Relaxed structures from a DFT study of the reaction O-SiMe3* + H2O2 → O-SiMe2(OMe)* + H2O (oxidant's insertion; following O-H* + SiMe3(NMe2) → O-SiMe3* + HNMe2; the grafted Si is bonded to one O of the surface) on α-cristobalite SiO2(101) with 4.9 single silanols per nm²

They can include metastable forms and reference structures, such as a clean host or a free molecule. Learned potentials proposed many of the starting structures, and made any amorphous part.

A slab (C3H26O66Si33), relaxed in r2SCAN+rVV10 with the first 40 atoms held:
128
Lattice="12.8567 0 0 -2.0524 12.6918 0 0 0 25" pbc="T T F"
H 7.08 2.814 6
H 3.353 5.987 6
H -0.375 9.16 6
H 8.755 12.333 6
H 1.73 0.184 6.474
H 10.859 3.357 6.474
H 7.132 6.53 6.474
H 3.405 9.703 6.474
O 5.86 1.102 7.332
O 2.133 4.275 7.332
O 11.262 7.448 7.332
O 7.535 10.621 7.332
Si 6.589 2.542 7.355
Si 2.862 5.715 7.355
Si -0.866 8.888 7.355
Si 8.264 12.061 7.355
Si 2.254 0.294 7.843
O 9.266 0.518 7.774
Si 11.383 3.467 7.843
O 5.539 3.691 7.774
Si 7.656 6.64 7.843
O 1.812 6.864 7.774
Si 3.929 9.813 7.843
O 10.942 10.037 7.774
O 0 2.816 7.898
O 9.129 5.989 7.898
O 5.402 9.162 7.898
O 1.675 12.335 7.898
Si 5.232 0.017 8.345
O 2.383 1.84 8.29
Si 1.505 3.19 8.345
O 11.512 5.013 8.29
Si 10.634 6.363 8.345
O 7.785 8.186 8.29
Si 6.907 9.536 8.345
O 4.058 11.358 8.29
O 7.806 2.577 8.414
O 4.078 5.75 8.414
O 0.351 8.923 8.414
O 9.48 12.096 8.414
Si 9.102 1.718 8.848
Si 5.382 4.895 8.848
O 10.41 2.668 8.867
O 6.682 5.85 8.863
Si 1.65 8.066 8.854
O 2.953 9.02 8.863
Si 10.774 11.236 8.85
O -0.776 12.19 8.866
O 5.262 0.636 9.839
O 10.683 7.013 9.818
O 6.946 10.187 9.818
O 1.513 3.787 9.851
O 8.859 1.145 10.334
O 10.536 10.647 10.333
O 5.217 4.33 10.352
O 1.47 7.491 10.354
O 9.335 5.257 11.207
O 5.521 8.485 11.203
Si 4.642 0.371 11.304
Si 0.913 3.545 11.329
Si 10.045 6.71 11.262
Si 6.298 9.906 11.261
O 1.77 11.67 11.266
O 0.158 2.117 11.382
O 8.969 7.859 11.619
O 5.268 11.088 11.631
O 3.648 1.592 11.679
O -0.1 4.741 11.713
Si 9.416 1.293 11.845
O 10.876 0.615 11.932
Si 5.757 4.542 11.865
Si 1.976 7.695 11.881
Si 11.065 10.79 11.855
O -0.313 10.157 11.97
O 7.227 3.921 12.077
O 3.453 7.078 12.092
O 9.587 2.846 12.264
Si 8.783 4.241 12.35
O 5.853 6.101 12.268
O 2.08 9.254 12.283
Si 1.194 10.607 12.347
O -1.675 12.337 12.301
O 5.804 0.366 12.427
Si 12.373 1.011 12.387
O 2.111 3.585 12.427
O 11.209 6.761 12.381
Si 4.993 7.466 12.351
O 7.468 9.897 12.376
Si 8.762 9.004 12.748
O 8.39 0.537 12.833
Si 3.461 2.764 12.767
O 4.728 3.753 12.83
Si -0.333 5.922 12.805
O 10.06 9.966 12.823
Si 5.085 12.207 12.792
O 0.953 6.901 12.85
O 8.988 4.942 13.808
O 5.174 8.179 13.808
O 1.288 11.291 13.795
O 12.349 1.57 13.905
H 0.05 2.338 14.137
H 9.878 4.887 14.183
H 6.072 8.173 14.167
O 8.404 8.302 14.174
O 4.919 11.508 14.242
O 3.188 2.163 14.265
O -0.701 5.323 14.264
H 8.733 7.407 14.314
H 4.85 10.547 14.254
H 3.749 1.459 14.604
H -0.069 4.765 14.742
H 1.86 2.916 15.093
H 1.168 8.478 15.176
H -1.346 10.227 15.162
O 0.967 3.275 15.305
Si 1.02 10.937 15.399
H -1.215 11.975 15.356
H 2.76 9.17 15.48
C 1.702 9.242 15.746
C -0.813 11.017 15.698
H -0.001 1.809 16.004
H 2.909 12.435 15.955
H 3.405 0.493 16.419
O 0.578 2.46 16.437
C 1.916 12.248 16.374
H 1.606 8.99 16.805
H -1.048 10.913 16.76
H 2.058 11.929 17.409

A slab (C3H26O66Si33), relaxed in r2SCAN+rVV10 with the first 40 atoms held:
128
Lattice="12.8567 0 0 -2.0524 12.6918 0 0 0 25" pbc="T T F"
H 7.08 2.814 6
H 3.353 5.987 6
H -0.375 9.16 6
H 8.755 12.333 6
H 1.73 0.184 6.474
H 10.859 3.357 6.474
H 7.132 6.53 6.474
H 3.405 9.703 6.474
O 5.86 1.102 7.332
O 2.133 4.275 7.332
O 11.262 7.448 7.332
O 7.535 10.621 7.332
Si 6.589 2.542 7.355
Si 2.862 5.715 7.355
Si -0.866 8.888 7.355
Si 8.264 12.061 7.355
Si 2.254 0.294 7.843
O 9.266 0.518 7.774
Si 11.383 3.467 7.843
O 5.539 3.691 7.774
Si 7.656 6.64 7.843
O 1.812 6.864 7.774
Si 3.929 9.813 7.843
O 10.942 10.037 7.774
O 0 2.816 7.898
O 9.129 5.989 7.898
O 5.402 9.162 7.898
O 1.675 12.335 7.898
Si 5.232 0.017 8.345
O 2.383 1.84 8.29
Si 1.505 3.19 8.345
O 11.512 5.013 8.29
Si 10.634 6.363 8.345
O 7.785 8.186 8.29
Si 6.907 9.536 8.345
O 4.058 11.358 8.29
O 7.806 2.577 8.414
O 4.078 5.75 8.414
O 0.351 8.923 8.414
O 9.48 12.096 8.414
Si 10.774 11.234 8.844
Si 9.108 1.719 8.853
O 10.409 2.675 8.864
Si 5.38 4.895 8.852
O 6.681 5.849 8.864
Si 1.65 8.066 8.854
O 2.953 9.021 8.863
O -0.777 12.189 8.867
O 5.245 0.64 9.839
O 1.506 3.816 9.834
O 10.673 7.014 9.817
O 6.938 10.186 9.819
O 10.52 10.618 10.312
O 8.933 1.149 10.354
O 5.206 4.334 10.36
O 1.47 7.497 10.355
O 9.251 5.316 11.214
O 5.486 8.517 11.221
Si 4.609 0.393 11.302
O 0.098 2.164 11.314
Si 0.863 3.592 11.294
Si 10.008 6.748 11.256
Si 6.275 9.933 11.261
O 1.731 11.695 11.272
O -0.143 4.799 11.649
O 8.96 7.93 11.589
O 5.26 11.135 11.609
O 3.613 1.618 11.67
Si 11.055 10.795 11.825
Si 9.413 1.35 11.889
Si 5.709 4.557 11.885
Si 1.95 7.713 11.888
O -0.334 10.147 11.964
O 10.88 0.719 12.134
O 7.178 3.943 12.129
O 3.423 7.1 12.127
O -1.65 12.364 12.178
O 9.548 2.913 12.272
O 5.81 6.12 12.273
O 2.063 9.276 12.278
Si 1.166 10.621 12.347
O 5.77 0.389 12.427
Si 12.435 1.046 12.37
O 2.058 3.625 12.389
Si 8.731 4.299 12.37
O 11.159 6.782 12.388
Si 4.965 7.492 12.369
O 7.439 9.934 12.384
Si 8.745 9.05 12.74
O 8.352 0.589 12.833
Si 3.389 2.792 12.752
O 4.666 3.77 12.844
Si -0.374 5.941 12.788
O 0.907 6.931 12.843
O 10.031 10.033 12.821
Si 5.061 12.241 12.781
O 8.959 5.006 13.822
O 5.167 8.203 13.824
O 1.235 11.302 13.797
O -0.147 1.578 13.892
H 0.782 1.509 14.152
O 3.022 2.179 14.232
H 9.857 4.955 14.18
O -0.72 5.296 14.225
H 6.069 8.19 14.175
O 8.402 8.326 14.157
H 4.878 10.562 14.235
O 4.897 11.525 14.222
H 8.731 7.428 14.283
H 3.624 1.541 14.631
H -0.029 4.803 14.717
H 1.279 8.469 15.128
H 1.869 3.374 15.24
H -1.315 10.132 15.178
H 2.842 9.22 15.45
Si 1.027 10.913 15.404
H -1.259 11.865 15.5
O 1.123 3.87 15.627
H -0.203 2.518 15.66
C 1.782 9.243 15.713
C -0.799 10.905 15.753
H 2.875 12.463 15.935
O 0.417 2.828 16.343
H 3.358 0.481 16.418
C 1.893 12.252 16.368
H 1.694 8.965 16.767
H -0.997 10.718 16.811
H 2.057 11.94 17.402

A slab (C3H26O66Si33), relaxed in r2SCAN+rVV10 with the first 40 atoms held:
128
Lattice="12.8567 0 0 -2.0524 12.6918 0 0 0 25" pbc="T T F"
H 7.08 2.814 6
H 3.353 5.987 6
H -0.375 9.16 6
H 8.755 12.333 6
H 1.73 0.184 6.474
H 10.859 3.357 6.474
H 7.132 6.53 6.474
H 3.405 9.703 6.474
O 5.86 1.102 7.332
O 2.133 4.275 7.332
O 11.262 7.448 7.332
O 7.535 10.621 7.332
Si 6.589 2.542 7.355
Si 2.862 5.715 7.355
Si -0.866 8.888 7.355
Si 8.264 12.061 7.355
Si 2.254 0.294 7.843
O 9.266 0.518 7.774
Si 11.383 3.467 7.843
O 5.539 3.691 7.774
Si 7.656 6.64 7.843
O 1.812 6.864 7.774
Si 3.929 9.813 7.843
O 10.942 10.037 7.774
O 0 2.816 7.898
O 9.129 5.989 7.898
O 5.402 9.162 7.898
O 1.675 12.335 7.898
Si 5.232 0.017 8.345
O 2.383 1.84 8.29
Si 1.505 3.19 8.345
O 11.512 5.013 8.29
Si 10.634 6.363 8.345
O 7.785 8.186 8.29
Si 6.907 9.536 8.345
O 4.058 11.358 8.29
O 7.806 2.577 8.414
O 4.078 5.75 8.414
O 0.351 8.923 8.414
O 9.48 12.096 8.414
Si 1.649 8.066 8.849
Si 9.107 1.723 8.86
O 10.412 2.673 8.862
Si 5.374 4.893 8.851
O 6.682 5.843 8.865
O 2.953 9.019 8.865
Si 10.775 11.238 8.852
O -0.773 12.186 8.866
O 5.255 0.62 9.843
O 1.55 3.821 9.825
O 10.699 6.979 9.833
O 6.933 10.163 9.831
O 5.14 4.34 10.35
O 1.441 7.483 10.339
O 10.525 10.676 10.346
O 8.929 1.205 10.381
O 0.154 2.082 11.22
O 9.243 5.27 11.203
O 5.475 8.482 11.226
Si 4.62 0.372 11.306
Si 0.893 3.523 11.259
Si 10.023 6.685 11.262
Si 6.276 9.891 11.275
O 1.75 11.666 11.295
O 3.621 1.596 11.647
O -0.163 4.701 11.592
O 8.99 7.885 11.576
O 5.274 11.1 11.639
Si 9.401 1.387 11.924
Si 5.657 4.524 11.872
Si 1.926 7.676 11.87
Si 11.042 10.818 11.872
O 7.127 3.885 12.017
O -0.345 10.174 11.996
O 10.882 0.784 12.137
O 3.398 7.054 12.08
O 5.788 6.083 12.29
O 2.033 9.23 12.283
O -1.694 12.367 12.324
O 5.783 0.367 12.427
Si 12.44 1.091 12.38
O 9.494 2.936 12.393
O 2.042 3.569 12.394
Si 8.641 4.308 12.37
O 11.157 6.664 12.421
Si 4.932 7.451 12.358
O 7.441 9.848 12.397
Si 1.172 10.599 12.37
Si -0.348 5.83 12.736
Si 8.768 8.991 12.737
O 8.364 0.568 12.846
Si 3.373 2.733 12.771
O 4.634 3.74 12.848
O 0.884 6.868 12.809
O 10.023 10.003 12.835
Si 5.073 12.224 12.796
O -0.182 1.83 13.82
O 8.643 5.134 13.767
O 5.066 8.167 13.819
O 1.279 11.248 13.832
H 8.419 7.233 14.02
O 8.53 8.191 14.143
H 0.721 1.797 14.166
O 3.016 2.057 14.209
H -0.456 4.116 14.185
O -0.505 5.082 14.178
H 5.932 8.151 14.24
O 4.926 11.523 14.247
H 4.766 10.573 14.256
H 9.388 5.23 14.385
H 3.576 1.338 14.52
H 1.264 8.352 15.085
H -1.281 9.976 15.101
H 2.839 9.075 15.412
Si 1.032 10.789 15.419
H 9.91 7.3 15.534
H -1.274 11.7 15.478
H 11.851 5.915 15.682
C 1.781 9.108 15.682
C -0.803 10.743 15.717
O 10.035 6.377 15.806
H 2.89 12.269 16.093
H 3.377 0.347 16.447
O 11.37 6.417 16.37
C 1.872 12.091 16.45
H 1.691 8.809 16.729
H -1.026 10.512 16.761
H 1.94 11.777 17.493

A slab (C3H26O66Si33), relaxed in r2SCAN+rVV10 with the first 40 atoms held:
128
Lattice="12.8567 0 0 -2.0524 12.6918 0 0 0 25" pbc="T T F"
H 7.08 2.814 6
H 3.353 5.987 6
H -0.375 9.16 6
H 8.755 12.333 6
H 1.73 0.184 6.474
H 10.859 3.357 6.474
H 7.132 6.53 6.474
H 3.405 9.703 6.474
O 5.86 1.102 7.332
O 2.133 4.275 7.332
O 11.262 7.448 7.332
O 7.535 10.621 7.332
Si 6.589 2.542 7.355
Si 2.862 5.715 7.355
Si -0.866 8.888 7.355
Si 8.264 12.061 7.355
Si 2.254 0.294 7.843
O 9.266 0.518 7.774
Si 11.383 3.467 7.843
O 5.539 3.691 7.774
Si 7.656 6.64 7.843
O 1.812 6.864 7.774
Si 3.929 9.813 7.843
O 10.942 10.037 7.774
O 0 2.816 7.898
O 9.129 5.989 7.898
O 5.402 9.162 7.898
O 1.675 12.335 7.898
Si 5.232 0.017 8.345
O 2.383 1.84 8.29
Si 1.505 3.19 8.345
O 11.512 5.013 8.29
Si 10.634 6.363 8.345
O 7.785 8.186 8.29
Si 6.907 9.536 8.345
O 4.058 11.358 8.29
O 7.806 2.577 8.414
O 4.078 5.75 8.414
O 0.351 8.923 8.414
O 9.48 12.096 8.414
Si 9.1 1.717 8.847
Si 5.382 4.896 8.848
O 10.409 2.667 8.866
O 6.681 5.852 8.863
Si 1.65 8.066 8.854
O 2.953 9.02 8.863
Si 10.774 11.238 8.853
O -0.774 12.189 8.865
O 5.286 0.625 9.839
O 10.675 7.017 9.815
O 6.941 10.19 9.817
O 1.513 3.769 9.862
O 8.838 1.141 10.327
O 10.541 10.669 10.345
O 5.219 4.334 10.353
O 1.47 7.491 10.354
O 9.302 5.281 11.209
O 5.493 8.511 11.205
Si 4.64 0.388 11.292
Si 0.902 3.536 11.341
Si 10.03 6.726 11.258
Si 6.282 9.924 11.259
O 1.746 11.7 11.279
O 0.133 2.12 11.396
O 3.667 1.638 11.61
O 8.966 7.887 11.611
O 5.259 11.115 11.623
O -0.089 4.758 11.701
Si 9.402 1.302 11.834
O 10.857 0.618 11.907
Si 5.747 4.561 11.867
Si 1.964 7.706 11.882
Si 11.054 10.823 11.872
O -0.327 10.183 12.002
O 7.211 3.934 12.099
O 3.439 7.092 12.112
O 9.573 2.859 12.232
Si 8.772 4.251 12.349
O 5.847 6.124 12.254
O 2.069 9.27 12.269
O -1.685 12.366 12.332
O 5.78 0.379 12.442
Si 12.335 1.03 12.414
O 11.196 6.768 12.374
Si 4.981 7.483 12.352
O 7.447 9.909 12.379
Si 1.187 10.625 12.355
O 2.09 3.554 12.456
Si 3.466 2.766 12.743
Si 8.75 9.025 12.744
O 8.371 0.561 12.832
O 4.702 3.792 12.831
Si -0.344 5.93 12.795
O 10.041 9.994 12.829
Si 5.073 12.226 12.791
O 0.934 6.924 12.852
O 9.002 4.935 13.812
O 5.177 8.189 13.813
O 1.305 11.291 13.814
O 12.183 1.597 13.907
O 3.307 2.033 14.207
H 9.899 4.869 14.168
H 6.083 8.185 14.155
O 8.392 8.313 14.166
H 4.874 10.551 14.242
O 4.906 11.514 14.236
O -0.717 5.327 14.251
H 8.742 7.426 14.309
H 3.866 1.264 14.366
H 0.032 1.949 14.476
H -0.06 4.793 14.732
H 1.187 8.413 15.099
H -1.311 10.189 15.145
H 2.047 2.324 15.222
H 2.79 9.087 15.394
Si 1.058 10.868 15.404
H -1.187 11.912 15.491
O 1.199 2.543 15.689
O 1.264 3.99 15.651
C 1.737 9.157 15.681
C -0.77 10.932 15.737
H 3.006 12.238 16.059
H 3.546 0.415 16.41
C 1.98 12.128 16.42
H 1.327 4.193 16.594
H 1.658 8.878 16.735
H -0.986 10.735 16.79
H 2.031 11.816 17.466

A slab (C3H24O65Si33), relaxed in r2SCAN+rVV10 with the first 40 atoms held:
125
Lattice="12.8567 0 0 -2.0524 12.6918 0 0 0 25" pbc="T T F"
H 7.08 2.814 6
H 3.353 5.987 6
H -0.375 9.16 6
H 8.755 12.333 6
H 1.73 0.184 6.474
H 10.859 3.357 6.474
H 7.132 6.53 6.474
H 3.405 9.703 6.474
O 5.86 1.102 7.332
O 2.133 4.275 7.332
O 11.262 7.448 7.332
O 7.535 10.621 7.332
Si 6.589 2.542 7.355
Si 2.862 5.715 7.355
Si -0.866 8.888 7.355
Si 8.264 12.061 7.355
Si 2.254 0.294 7.843
O 9.266 0.518 7.774
Si 11.383 3.467 7.843
O 5.539 3.691 7.774
Si 7.656 6.64 7.843
O 1.812 6.864 7.774
Si 3.929 9.813 7.843
O 10.942 10.037 7.774
O 0 2.816 7.898
O 9.129 5.989 7.898
O 5.402 9.162 7.898
O 1.675 12.335 7.898
Si 5.232 0.017 8.345
O 2.383 1.84 8.29
Si 1.505 3.19 8.345
O 11.512 5.013 8.29
Si 10.634 6.363 8.345
O 7.785 8.186 8.29
Si 6.907 9.536 8.345
O 4.058 11.358 8.29
O 7.806 2.577 8.414
O 4.078 5.75 8.414
O 0.351 8.923 8.414
O 9.48 12.096 8.414
Si 10.776 11.238 8.85
Si 9.109 1.72 8.854
O 10.408 2.678 8.864
Si 5.377 4.892 8.858
O 6.681 5.846 8.864
Si 1.649 8.064 8.853
O 2.953 9.019 8.865
O -0.774 12.188 8.866
O 5.232 0.638 9.842
O 1.522 3.851 9.809
O 10.669 7.007 9.822
O 6.948 10.17 9.823
O 10.534 10.668 10.341
O 8.946 1.156 10.359
O 5.185 4.335 10.365
O 1.452 7.488 10.351
O 0.14 2.131 11.23
O 9.212 5.327 11.215
O 5.479 8.499 11.222
Si 4.603 0.39 11.311
Si 0.874 3.577 11.252
Si 9.994 6.746 11.256
Si 6.27 9.914 11.257
O 1.749 11.672 11.275
O -0.182 4.751 11.601
O 8.968 7.944 11.591
O 5.257 11.125 11.58
O 3.6 1.596 11.7
Si 9.42 1.365 11.895
Si 5.663 4.534 11.903
Si 1.922 7.681 11.889
Si 11.043 10.841 11.866
O -0.348 10.189 12.022
O 7.141 3.932 12.132
O 3.402 7.086 12.123
O 10.899 0.777 12.156
O 9.517 2.93 12.285
O 2.054 3.644 12.346
O 5.777 6.099 12.297
O 2.023 9.239 12.296
O -1.666 12.396 12.279
O 5.782 0.378 12.421
Si 12.458 1.114 12.381
Si 8.686 4.308 12.368
O 11.147 6.757 12.391
Si 4.942 7.478 12.368
O 7.422 9.922 12.393
Si 1.175 10.611 12.358
Si -0.395 5.88 12.743
Si 8.74 9.056 12.748
O 8.367 0.571 12.827
Si 3.339 2.766 12.797
O 0.881 6.87 12.83
O 10.011 10.055 12.838
Si 5.072 12.229 12.755
O 4.633 3.741 12.865
O -0.132 1.81 13.833
O 8.908 5.028 13.819
O 5.136 8.207 13.819
O 1.323 11.278 13.804
H 0.802 1.882 14.095
O 2.865 2.185 14.226
H 9.81 4.979 14.166
O -0.743 5.164 14.165
H 8.689 7.393 14.243
H 6.036 8.189 14.173
O 8.411 8.314 14.16
H 4.893 10.51 14.156
O 4.926 11.474 14.185
H -0.389 4.28 14.31
H 3.303 1.477 14.751
H -1.198 10.57 15.35
H -1.194 12.33 15.301
Si 1.099 11.441 15.416
O 3.743 0.248 15.809
C -0.715 11.461 15.758
H 3.765 12.681 15.827
H 1.638 9.136 16.044
H 3.095 10.127 16.023
C 2.04 10.119 16.303
C 5.031 0.498 16.384
H 5.201 1.574 16.352
H -0.919 11.494 16.83
H 5.047 0.171 17.426
H 1.974 10.229 17.387

A slab (C3H24O65Si33), relaxed in r2SCAN+rVV10 with the first 40 atoms held:
125
Lattice="12.8567 0 0 -2.0524 12.6918 0 0 0 25" pbc="T T F"
H 7.08 2.814 6
H 3.353 5.987 6
H -0.375 9.16 6
H 8.755 12.333 6
H 1.73 0.184 6.474
H 10.859 3.357 6.474
H 7.132 6.53 6.474
H 3.405 9.703 6.474
O 5.86 1.102 7.332
O 2.133 4.275 7.332
O 11.262 7.448 7.332
O 7.535 10.621 7.332
Si 6.589 2.542 7.355
Si 2.862 5.715 7.355
Si -0.866 8.888 7.355
Si 8.264 12.061 7.355
Si 2.254 0.294 7.843
O 9.266 0.518 7.774
Si 11.383 3.467 7.843
O 5.539 3.691 7.774
Si 7.656 6.64 7.843
O 1.812 6.864 7.774
Si 3.929 9.813 7.843
O 10.942 10.037 7.774
O 0 2.816 7.898
O 9.129 5.989 7.898
O 5.402 9.162 7.898
O 1.675 12.335 7.898
Si 5.232 0.017 8.345
O 2.383 1.84 8.29
Si 1.505 3.19 8.345
O 11.512 5.013 8.29
Si 10.634 6.363 8.345
O 7.785 8.186 8.29
Si 6.907 9.536 8.345
O 4.058 11.358 8.29
O 7.806 2.577 8.414
O 4.078 5.75 8.414
O 0.351 8.923 8.414
O 9.48 12.096 8.414
Si 10.775 11.238 8.848
Si 9.108 1.721 8.852
O 10.409 2.678 8.862
Si 5.378 4.891 8.852
O 6.679 5.847 8.864
Si 1.65 8.065 8.852
O 2.952 9.02 8.866
O -0.773 12.187 8.867
O 5.267 0.631 9.839
O 1.536 3.833 9.822
O 10.674 7.013 9.819
O 6.905 10.169 9.831
O 5.189 4.302 10.344
O 10.525 10.667 10.338
O 8.944 1.154 10.353
O 1.451 7.492 10.351
O 0.141 2.119 11.233
O 9.212 5.338 11.204
Si 4.626 0.384 11.296
Si 0.884 3.557 11.265
Si 10.001 6.751 11.254
O 5.479 8.533 11.304
Si 6.269 9.949 11.298
O 1.767 11.668 11.271
O 3.605 1.597 11.625
O -0.161 4.738 11.615
O 8.982 7.95 11.6
O 5.276 11.163 11.665
Si 9.43 1.376 11.883
Si 5.684 4.52 11.872
Si 1.936 7.671 11.886
Si 11.054 10.833 11.855
O -0.333 10.182 11.976
O 10.901 0.757 12.132
O 7.158 3.909 12.106
O 3.408 7.06 12.107
O 5.796 6.086 12.23
O 9.561 2.946 12.25
Si 8.699 4.305 12.349
O 2.028 9.229 12.309
Si 1.181 10.604 12.336
O -1.65 12.387 12.274
O 5.762 0.389 12.441
Si 12.454 1.093 12.374
O 2.05 3.598 12.385
O 11.161 6.749 12.384
Si 4.947 7.452 12.391
O 7.462 9.949 12.392
Si 3.374 2.74 12.747
Si -0.385 5.875 12.746
O 8.372 0.631 12.834
O 4.644 3.734 12.835
O 0.895 6.863 12.832
Si 8.76 9.064 12.756
O 10.046 10.047 12.847
Si 5.078 12.285 12.831
O -0.157 1.781 13.835
O 8.904 5.017 13.805
O 1.274 11.287 13.804
O 5.089 8.042 13.895
H 0.762 1.777 14.139
O 3.011 2.045 14.179
H 9.798 4.963 14.167
O -0.729 5.172 14.175
H 8.668 7.396 14.241
H 5.974 8.29 14.189
O 8.443 8.331 14.173
H -0.382 4.285 14.322
O 5.004 11.669 14.307
H 3.463 1.22 14.382
H 4.247 11.133 14.616
H 0.587 8.389 14.883
H -0.748 9.468 15.296
Si 1.387 10.681 15.331
C 0.286 9.209 15.54
O 2.979 10.26 15.465
H 3.259 8.278 16.012
H -0.003 12.467 16.32
H 3.773 0.184 16.414
C 3.468 9.282 16.382
H 4.547 9.408 16.459
C 0.996 12.062 16.5
H 0.298 8.835 16.567
H 3.026 9.412 17.374
H 1.027 11.716 17.536

A slab (C3H24O65Si33), relaxed in r2SCAN+rVV10 with the first 40 atoms held:
125
Lattice="12.8567 0 0 -2.0524 12.6918 0 0 0 25" pbc="T T F"
H 7.08 2.814 6
H 3.353 5.987 6
H -0.375 9.16 6
H 8.755 12.333 6
H 1.73 0.184 6.474
H 10.859 3.357 6.474
H 7.132 6.53 6.474
H 3.405 9.703 6.474
O 5.86 1.102 7.332
O 2.133 4.275 7.332
O 11.262 7.448 7.332
O 7.535 10.621 7.332
Si 6.589 2.542 7.355
Si 2.862 5.715 7.355
Si -0.866 8.888 7.355
Si 8.264 12.061 7.355
Si 2.254 0.294 7.843
O 9.266 0.518 7.774
Si 11.383 3.467 7.843
O 5.539 3.691 7.774
Si 7.656 6.64 7.843
O 1.812 6.864 7.774
Si 3.929 9.813 7.843
O 10.942 10.037 7.774
O 0 2.816 7.898
O 9.129 5.989 7.898
O 5.402 9.162 7.898
O 1.675 12.335 7.898
Si 5.232 0.017 8.345
O 2.383 1.84 8.29
Si 1.505 3.19 8.345
O 11.512 5.013 8.29
Si 10.634 6.363 8.345
O 7.785 8.186 8.29
Si 6.907 9.536 8.345
O 4.058 11.358 8.29
O 7.806 2.577 8.414
O 4.078 5.75 8.414
O 0.351 8.923 8.414
O 9.48 12.096 8.414
Si 9.109 1.72 8.854
O 10.408 2.678 8.863
Si 5.377 4.892 8.858
O 6.681 5.846 8.864
Si 1.649 8.064 8.852
O 2.953 9.019 8.865
Si 10.776 11.238 8.85
O -0.774 12.189 8.866
O 5.23 0.636 9.843
O 1.519 3.856 9.806
O 10.668 7.008 9.821
O 6.947 10.171 9.823
O 1.451 7.485 10.348
O 10.54 10.667 10.342
O 8.948 1.153 10.358
O 5.188 4.335 10.366
O 0.139 2.139 11.232
O 9.207 5.336 11.218
O 5.477 8.504 11.224
Si 4.603 0.396 11.315
Si 0.872 3.585 11.25
Si 9.992 6.752 11.256
Si 6.27 9.919 11.258
O 1.746 11.68 11.289
O -0.185 4.758 11.599
O 8.969 7.954 11.59
O 5.258 11.132 11.578
O 3.602 1.606 11.701
Si 9.423 1.367 11.894
Si 5.665 4.538 11.904
Si 1.923 7.681 11.884
Si 11.047 10.845 11.867
O -0.345 10.192 12.033
O 7.142 3.934 12.138
O 3.402 7.083 12.118
O 10.902 0.779 12.158
O 9.52 2.934 12.276
O 2.056 3.659 12.338
O 5.78 6.104 12.294
O 2.029 9.24 12.285
O -1.661 12.401 12.273
O 5.784 0.384 12.422
Si 12.461 1.118 12.382
Si 8.688 4.311 12.369
O 11.146 6.765 12.391
Si 4.941 7.48 12.367
O 7.421 9.928 12.393
Si 1.179 10.61 12.366
Si -0.397 5.888 12.741
Si 8.741 9.065 12.749
O 8.37 0.577 12.827
Si 3.336 2.777 12.795
O 0.881 6.875 12.829
O 10.011 10.065 12.84
Si 5.075 12.234 12.755
O 4.633 3.748 12.867
O -0.127 1.81 13.834
O 8.916 5.023 13.822
O 5.128 8.206 13.82
O 1.338 11.258 13.821
H 0.808 1.889 14.092
O 2.852 2.199 14.22
H 9.821 4.977 14.161
O -0.749 5.173 14.164
H 8.7 7.406 14.25
H 6.027 8.192 14.177
O 8.413 8.322 14.161
H 4.882 10.515 14.152
O 4.936 11.478 14.184
H -0.377 4.299 14.323
H 3.288 1.49 14.751
H -1.167 12.322 15.259
Si 1.132 11.471 15.427
H -1.155 10.573 15.453
H 5.842 0.031 15.777
O 3.766 0.294 15.776
C -0.678 11.499 15.785
H 1.755 9.189 16.069
H 3.16 10.252 16.116
H 5.24 1.658 16.165
C 5.067 0.59 16.3
C 2.095 10.189 16.348
H -0.877 11.619 16.851
H 5.098 0.359 17.366
H 1.977 10.293 17.429
